Relaxed structures: SrCu2O4

In SrCu2O4, every O atom was replaced by S or Se. Each began in the structure of SrCu2O4, and the atoms and the lattice relaxed within its symmetry.

SrCu2O4 (I41/a), relaxed in PBEsol+D3(BJ) (GPAW):
{"group": "I4_1/a", "origin": 2, "cell": {"a": 5.87, "c": 9.487}, "sites": [["Cu", "8c", 0, 0, 0], ["O", "16f", 0.1413, 0.0157, 0.8269], ["Sr", "4b", 0, 0.25, 0.625]]}

SrCu2O4 (I41/a), relaxed in SCAN+rVV10 (VASP):
{"group": "I4_1/a", "origin": 2, "cell": {"a": 5.928, "c": 9.468}, "sites": [["Cu", "8c", 0, 0, 0], ["O", "16f", 0.1416, 0.0115, 0.8279], ["Sr", "4b", 0, 0.25, 0.625]]}

SrCu2S4 (I41/a), unstable to distortion according to a learned potential, relaxed in PBEsol (VASP) (doubtful: two programs disagree under PBEsol):
{"group": "I4_1/a", "origin": 2, "cell": {"a": 7.28, "c": 10.834}, "sites": [["Cu", "8c", 0, 0, 0], ["S", "16f", 0.1639, 0.0166, 0.8245], ["Sr", "4b", 0, 0.25, 0.625]]}

SrCu2Se4 (I41/a), relaxed in PBEsol (VASP) (doubtful: two programs disagree under PBEsol):
{"group": "I4_1/a", "origin": 2, "cell": {"a": 7.746, "c": 11.162}, "sites": [["Cu", "8c", 0, 0, 0], ["Se", "16f", 0.1735, 0.0213, 0.8218], ["Sr", "4b", 0, 0.25, 0.625]]}

SrCu2Se4 (I41/a), relaxed in PBEsol+D3(BJ) (GPAW):
{"group": "I4_1/a", "origin": 2, "cell": {"a": 7.564, "c": 11.174}, "sites": [["Cu", "8c", 0, 0, 0], ["Se", "16f", 0.1689, 0.0249, 0.8215], ["Sr", "4b", 0, 0.25, 0.625]]}

SrCu2Se4 (I41/a), relaxed in SCAN+rVV10 (VASP):
{"group": "I4_1/a", "origin": 2, "cell": {"a": 7.724, "c": 11.276}, "sites": [["Cu", "8c", 0, 0, 0], ["Se", "16f", 0.1708, 0.0203, 0.8225], ["Sr", "4b", 0, 0.25, 0.625]]}
